Relaxed surfaces of ReSTe (F-43m)

Miller indices refer to the conventional cell with roughly a = 10.0 Å. A slab's termination, or an adsorbate's site, needn't be the most stable one. Unless it was free, the lattice is the bulk crystal's, which may come from another functional.

A (111) slab (8 Re, 8 S and 8 Te atoms), relaxed in r2SCAN+rVV10 with the first 9 atoms held:
24
Lattice="7.1268 0 0 -3.5634 6.172 0 0 0 24.299" pbc="T T F"
Te 0 0 10.208
S 3.563 0.072 10.272
S 1.844 3.05 10.272
S 5.283 3.05 10.272
Re 0 4.115 11.22
S 3.563 2.057 13.079
Te 0 2.093 13.168
Te -1.751 5.126 13.168
Te 1.751 5.126 13.168
S 0 4.115 7.244
Te 1.743 1.006 7.333
Te 5.384 1.006 7.333
Te 3.563 4.159 7.333
Re 0 2.516 8.948
Re -1.384 4.914 8.948
Re 1.384 4.914 8.948
Re 3.563 0.446 14.769
Re 2.168 2.863 14.769
Re 4.959 2.863 14.769
Te 0 4.115 16.099
S 1.725 0.996 16.156
S 5.402 0.996 16.156
S 3.563 4.181 16.156
Re 3.563 2.057 16.906

A (311) slab (16 Re, 16 S and 16 Te atoms), relaxed in r2SCAN+rVV10 with the first 19 atoms held:
48
Lattice="7.1268 0 0 -3.5634 11.8185 0 0 0 27.0834" pbc="T T F"
Re 2.174 1.493 11.376
Re 4.953 1.493 11.376
Te 0 3.205 11.852
S 3.563 3.299 11.872
Te -1.751 9.123 11.905
Te 1.751 9.123 11.905
Re 0 11.217 12.561
S 3.563 6.409 13.338
S 1.719 0.518 13.444
S 5.408 0.518 13.444
Te 0 6.483 13.398
Re 3.563 1.912 13.746
Re -2.174 7.94 14.415
Re 2.174 7.94 14.415
Te 1.812 3.751 14.943
Te 5.314 3.751 14.943
Te 0 9.651 14.891
S 3.563 9.745 14.91
Re 3.563 5.845 15.6
S -0.009 5.306 7.277
Te 3.552 5.132 7.594
Te 3.559 8.31 8.073
Re -1.414 6.712 8.462
Re 1.397 6.715 8.455
S -0.008 8.563 8.723
Te 1.699 2.638 8.834
Te 5.459 2.61 8.841
Re 0 4.687 9.585
Te 0.001 0.038 10.345
S 0 11.78 10.292
S 5.298 5.848 10.505
S 1.826 5.855 10.498
Re -0.003 7.258 10.729
S 0 1.051 16.289
Te 3.563 1.085 16.427
S -1.739 6.99 16.519
S 1.738 6.99 16.519
Re 3.563 8.398 16.735
Re 1.395 2.556 17.417
Re 5.731 2.556 17.417
Te 3.563 4.284 17.992
S -0.001 4.336 18.106
Te -1.945 10.035 18.192
Te 1.943 10.038 18.186
Re 0.001 0.368 18.454
S 1.835 1.424 19.478
S 5.293 1.423 19.478
Re 0 2.705 19.687

A (311) slab (16 Re, 16 S and 16 Te atoms), relaxed in r2SCAN+rVV10 with the first 19 atoms held:
48
Lattice="7.1268 0 0 -3.5634 11.8185 0 0 0 27.0834" pbc="T T F"
Re 2.174 1.493 11.376
Re 4.953 1.493 11.376
Te 0 3.205 11.852
S 3.563 3.299 11.872
Te -1.751 9.123 11.905
Te 1.751 9.123 11.905
Re 0 11.217 12.561
S 3.563 6.409 13.338
S 1.719 0.518 13.444
S 5.408 0.518 13.444
Te 0 6.483 13.398
Re 3.563 1.912 13.746
Re -2.174 7.94 14.415
Re 2.174 7.94 14.415
Te 1.812 3.751 14.943
Te 5.314 3.751 14.943
Te 0 9.651 14.891
S 3.563 9.745 14.91
Re 3.563 5.845 15.6
S -0.021 5.329 7.26
Te 3.52 5.479 7.292
Re -1.435 6.757 8.425
Re 1.38 6.783 8.41
Te 3.548 8.465 8.356
Te 1.954 2.744 8.839
S -0.041 8.594 8.757
Te 5.428 2.554 8.871
Re 0.011 4.693 9.545
Te 0.003 0.237 10.142
S -0.003 11.775 10.296
S 5.293 5.83 10.447
S 1.824 5.871 10.432
Re -0.014 7.259 10.726
S -0.001 1.057 16.285
Te 3.562 1.086 16.427
S -1.738 6.988 16.519
S 1.738 6.988 16.519
Re 3.563 8.397 16.735
Re 1.398 2.556 17.416
Re 5.727 2.556 17.416
Te 3.563 4.283 17.992
S -0.001 4.342 18.095
Te -1.947 10.04 18.185
Te 1.947 10.039 18.186
Re -0.001 0.375 18.447
S 1.828 1.43 19.487
S 5.298 1.43 19.488
Re -0.001 2.721 19.68

A (211) slab (20 Re, 20 S and 20 Te atoms), relaxed in r2SCAN+rVV10 with the first 27 atoms held:
60
Lattice="7.1268 0 0 0 17.457 0 0 0 26.4829" pbc="T T F"
Re 0 6.386 10.994
Te 0 2.17 11.411
S 3.563 2.259 11.447
S 0 10.885 11.375
Te 3.563 10.948 11.447
Re 3.563 15.756 11.447
Te 1.751 7.989 12.493
Te 5.376 7.989 12.493
S 1.719 16.704 12.512
S 5.408 16.704 12.512
Re 1.389 12.205 12.702
Re 5.738 12.205 12.702
Re 3.563 0.567 13.051
S 3.563 5.066 13.432
Te 0 5.129 13.504
Re 0 9.937 13.504
Te 3.563 13.808 13.469
S 0 13.897 13.504
Te 1.812 2.17 14.551
Te 5.314 2.17 14.551
S 1.844 10.885 14.569
S 5.283 10.885 14.569
Re 2.174 6.386 14.759
Re 4.953 6.386 14.759
Re 0 12.205 15.108
Te 0 7.989 15.526
S 0 16.704 15.489
S 0 5.042 7.275
Te 3.563 4.934 7.483
Te 1.622 2.052 8.353
Te 5.505 2.052 8.353
Re 1.407 6.244 8.664
Re 5.72 6.244 8.664
Te 3.563 7.907 8.661
S 0 8.015 9.257
S 3.563 16.692 9.302
Re 0 4.039 9.436
Te 0 16.539 9.504
Te 1.893 13.811 10.403
Te 5.234 13.811 10.403
S 1.825 5.027 10.52
S 5.302 5.027 10.52
Re 2.177 0.544 10.644
Re 4.95 0.544 10.644
Re 3.563 4.101 15.559
S 3.563 8.102 15.624
Te 3.563 16.752 15.561
S 1.73 5.084 16.679
S 5.397 5.084 16.679
Re 1.394 0.561 16.812
Re 5.732 0.561 16.812
Te 1.611 13.589 16.815
Te 5.516 13.589 16.815
Re 3.563 6.346 17.034
Re 0 15.669 17.484
Te 3.563 2.172 17.654
S 0 2.195 17.797
S 1.838 16.557 18.657
S 5.289 16.557 18.657
Re 0 0.322 19.081

A (211) slab (20 Re, 20 S and 20 Te atoms), relaxed in r2SCAN+rVV10 with the first 27 atoms held:
60
Lattice="7.1268 0 0 0 17.457 0 0 0 26.4829" pbc="T T F"
Re 0 6.386 10.994
Te 0 2.17 11.411
S 3.563 2.259 11.447
S 0 10.885 11.375
Te 3.563 10.948 11.447
Re 3.563 15.756 11.447
Te 1.751 7.989 12.493
Te 5.376 7.989 12.493
S 1.719 16.704 12.512
S 5.408 16.704 12.512
Re 1.389 12.205 12.702
Re 5.738 12.205 12.702
Re 3.563 0.567 13.051
S 3.563 5.066 13.432
Te 0 5.129 13.504
Re 0 9.937 13.504
Te 3.563 13.808 13.469
S 0 13.897 13.504
Te 1.812 2.17 14.551
Te 5.314 2.17 14.551
S 1.844 10.885 14.569
S 5.283 10.885 14.569
Re 2.174 6.386 14.759
Re 4.953 6.386 14.759
Re 0 12.205 15.108
Te 0 7.989 15.526
S 0 16.704 15.489
S 0 5.053 7.257
Te 3.563 5.222 7.295
Te 1.795 2.121 8.373
Te 5.332 2.121 8.373
Re 1.407 6.283 8.637
Re 5.72 6.283 8.637
Te 3.563 7.967 8.871
S 0 8.026 9.279
S 3.563 16.688 9.309
Te 0 16.848 9.326
Re 0 4.048 9.404
Te 1.824 13.807 10.423
Te 5.303 13.807 10.423
S 1.828 5.04 10.476
S 5.299 5.04 10.476
Re 2.184 0.557 10.649
Re 4.942 0.557 10.649
Re 3.563 4.102 15.559
S 3.563 8.096 15.635
Te 3.563 16.745 15.56
S 1.727 5.083 16.68
S 5.4 5.083 16.68
Re 1.398 0.559 16.811
Re 5.729 0.559 16.811
Te 1.612 13.589 16.817
Te 5.515 13.589 16.817
Re 3.563 6.338 17.039
Re 0 15.669 17.481
Te 3.563 2.169 17.653
S 0 2.203 17.783
S 1.831 16.559 18.665
S 5.296 16.559 18.665
Re 0 0.341 19.075

A (331) slab (20 Re, 20 S and 20 Te atoms), relaxed in r2SCAN+rVV10 with the first 26 atoms held:
60
Lattice="7.1268 0 0 3.5634 15.5325 0 0 0 27.4406" pbc="T T F"
Re 2.174 8.314 11.441
Re 4.953 8.314 11.441
S 7.127 13.926 11.884
S 1.719 6.088 11.966
S 5.408 6.088 11.966
Te 3.563 13.926 11.98
Re 7.127 11.805 12.852
Te 1.751 1.205 13.117
Te 5.376 1.205 13.117
Te 7.127 9.007 13.077
Re 3.563 6.72 13.244
S 3.563 9.05 13.162
Re 5.738 14.036 13.753
Re 8.516 14.036 13.753
S 7.127 4.116 14.197
Te 3.563 4.116 14.293
S 5.283 11.811 14.278
S 8.971 11.811 14.278
Re 7.127 1.995 15.164
Te 1.812 6.928 15.429
Te 5.314 6.928 15.429
Te 3.563 14.729 15.389
S 7.127 14.772 15.474
Re 7.127 12.443 15.556
Re 1.389 4.226 16.066
Re 5.738 4.226 16.066
S 7.127 2.614 7.248
Te 3.563 2.586 7.381
Re 7.127 0.615 8.302
Te 1.844 5.41 8.504
Te 5.282 5.41 8.504
Re 1.39 2.714 9.167
Re 5.736 2.714 9.167
S 1.832 0.429 9.604
S 5.295 0.429 9.604
Te 7.127 8.044 9.61
S 3.563 8.244 9.568
Re 3.563 6.127 10.554
Te 3.563 3.345 10.806
Te 5.406 10.967 10.759
Te 8.848 10.967 10.759
S 7.127 3.386 10.913
Re 7.127 1.053 10.953
S 3.564 9.824 16.502
S 1.842 1.977 16.647
S 5.285 1.977 16.647
Te 7.127 9.826 16.615
Re 3.563 7.693 17.463
Re 7.127 2.672 17.743
Te 3.563 4.878 17.766
S 7.127 4.923 17.847
Te 5.445 12.609 17.8
Te 8.81 12.61 17.799
Re 4.962 9.934 18.372
Re 9.292 9.935 18.371
S 5.391 7.678 18.949
S 8.861 7.678 18.947
Re 3.562 8.411 20.045
S 3.563 10.678 20.129
Te 7.128 10.38 20.169

A (110) slab (12 Re, 12 S and 12 Te atoms), relaxed in r2SCAN+rVV10:
36
Lattice="7.1268 0 0 0 10.0788 0 0 0 25.3351" pbc="T T F"
S 0 1.323 7.233
Te 3.563 1.025 7.262
Re 0 9.217 7.839
Re 1.401 1.01 9.113
Re 5.726 1.01 9.113
Te 1.893 3.736 9.055
Te 5.233 3.736 9.055
S 1.828 8.758 9.077
S 5.299 8.758 9.077
Re 0 9.123 10.511
S 3.563 6.349 10.815
Te 3.563 1.303 10.854
Te 0 6.328 10.885
S 0 1.334 10.958
Re 3.563 4.076 11.293
S 1.719 3.749 12.668
S 5.408 3.749 12.668
Re 2.176 6.033 12.668
Re 4.951 6.033 12.668
Te 1.754 8.801 12.668
Te 5.373 8.801 12.668
Re 3.563 4.076 14.042
S 0 1.334 14.377
Te 3.563 1.303 14.482
Te 0 6.328 14.45
S 3.563 6.349 14.52
Re 0 9.123 14.824
Re 1.401 1.01 16.222
Re 5.726 1.01 16.222
Te 1.893 3.736 16.28
Te 5.233 3.736 16.28
S 1.828 8.758 16.258
S 5.299 8.758 16.258
Re 0 9.217 17.496
Te 3.563 1.025 18.073
S 0 1.323 18.102
